Relaxed crystal structures

YIn(AsO4)2 (I-4m2), relaxed in r2SCANh:
{"group": "I-4m2", "cell": {"a": 6.953, "c": 6.212}, "sites": [["Y", "2a", 0, 0, 0], ["In", "2c", 0, 0.5, 0.25], ["As", "2b", 0, 0, 0.5], ["As", "2d", 0, 0.5, 0.75], ["O", "8i", 0.1843, 0, 0.6761], ["O", "8i", 0.32, 0, 0.0702]]}

LiInW2O8 (P2), relaxed in r2SCANh:
{"group": "P2", "cell": {"a": 4.805, "b": 5.804, "c": 4.946, "beta": 90.69}, "sites": [["In", "1c", 0.5, 0.68, 0], ["Li", "1d", 0.5, 0.3003, 0.5], ["W", "1a", 0, 0.2012, 0], ["W", "1b", 0, 0.844, 0.5], ["O", "2e", 0.2191, 0.9111, 0.1876], ["O", "2e", 0.2017, 0.1169, 0.6929], ["O", "2e", 0.2511, 0.3904, 0.1468], ["O", "2e", 0.2466, 0.65, 0.6462]]}

InSbO4 (P-421m), relaxed in r2SCANh:
{"group": "P-42_1m", "cell": {"a": 4.741, "c": 6.441}, "sites": [["In", "2c", 0, 0.5, 0.1217], ["Sb", "2c", 0, 0.5, 0.6221], ["O", "4e", 0.3115, 0.8115, 0.148], ["O", "4e", 0.3004, 0.8004, 0.6077]]}

InHf2SbO8 (P2), relaxed in r2SCANh:
{"group": "P2", "cell": {"a": 4.819, "b": 5.738, "c": 5.238, "beta": 88.97}, "sites": [["In", "1c", 0.5, 0.68, 0], ["Sb", "1d", 0.5, 0.3433, 0.5], ["Hf", "1a", 0, 0.1762, 0], ["Hf", "1b", 0, 0.8282, 0.5], ["O", "2e", 0.2096, 0.9019, 0.1717], ["O", "2e", 0.2434, 0.1188, 0.6642], ["O", "2e", 0.2773, 0.3843, 0.1898], ["O", "2e", 0.2706, 0.5998, 0.6597]]}

InSbO4 (P21212), relaxed in r2SCANh:
{"group": "P2_12_12", "cell": {"a": 4.717, "b": 5.177, "c": 5.84}, "sites": [["In", "2a", 0, 0, 0.0717], ["Sb", "2b", 0, 0.5, 0.4088], ["O", "4c", 0.217, 0.335, 0.1617], ["O", "4c", 0.2478, 0.8205, 0.3719]]}

InHf2NbO8 (P1), relaxed in r2SCANh:
{"group": "P1", "cell": {"a": 5.094, "b": 5.116, "c": 5.315, "alpha": 89.32, "beta": 98.3, "gamma": 89.76}, "sites": [["In", "1a", 0.276, 0.04, 0.208], ["Hf", "1a", 0.7313, 0.542, 0.285], ["Nb", "1a", 0.7356, 0.9646, 0.7859], ["Hf", "1a", 0.2876, 0.4657, 0.7094], ["O", "1a", 0.0878, 0.3607, 0.3523], ["O", "1a", 0.9167, 0.8419, 0.136], ["O", "1a", 0.9423, 0.7012, 0.6524], ["O", "1a", 0.0492, 0.1853, 0.8363], ["O", "1a", 0.4698, 0.7645, 0.4828], ["O", "1a", 0.556, 0.2662, 0.0225], ["O", "1a", 0.5792, 0.25, 0.5472], ["O", "1a", 0.4634, 0.7542, 0.9605]]}

In2HfWO8 (P2), relaxed in r2SCANh:
{"group": "P2", "cell": {"a": 4.837, "b": 5.832, "c": 5.173, "beta": 91.31}, "sites": [["In", "1a", 0, 0, 0], ["In", "1b", 0, 0.3534, 0.5], ["Hf", "1c", 0.5, 0.4915, 0], ["W", "1d", 0.5, 0.836, 0.5], ["O", "2e", 0.2257, 0.2808, 0.8383], ["O", "2e", 0.2553, 0.0387, 0.3531], ["O", "2e", 0.285, 0.5761, 0.3268], ["O", "2e", 0.2858, 0.7823, 0.8015]]}

In2HfWO8 (P1), relaxed in r2SCANh:
{"group": "P1", "cell": {"a": 5.096, "b": 5.006, "c": 5.599, "alpha": 92.76, "beta": 93.44, "gamma": 92.71}, "sites": [["In", "1a", 0.276, 0.04, 0.208], ["In", "1a", 0.7528, 0.5704, 0.2721], ["Hf", "1a", 0.7292, 1.025, 0.7842], ["W", "1a", 0.2577, 0.5375, 0.6632], ["O", "1a", 0.1163, 0.3863, 0.3545], ["O", "1a", 0.9288, 0.856, 0.0685], ["O", "1a", 1.0004, 0.7907, 0.5939], ["O", "1a", 0.0695, 0.3071, 0.8267], ["O", "1a", 0.4942, 0.8226, 0.459], ["O", "1a", 0.5824, 0.2535, 0.0628], ["O", "1a", 0.5576, 0.3458, 0.5934], ["O", "1a", 0.4302, 0.7649, 0.904]]}

InHf2NbO8 (P2), relaxed in r2SCANh:
{"group": "P2", "cell": {"a": 4.866, "b": 5.764, "c": 5.182, "beta": 91.19}, "sites": [["Hf", "1a", 0, 0, 0], ["In", "1b", 0, 0.3598, 0.5], ["Hf", "1c", 0.5, 0.4955, 0], ["Nb", "1d", 0.5, 0.847, 0.5], ["O", "2e", 0.2234, 0.2784, 0.8433], ["O", "2e", 0.2431, 0.0531, 0.3337], ["O", "2e", 0.2838, 0.5795, 0.3234], ["O", "2e", 0.2765, 0.7888, 0.8121]]}
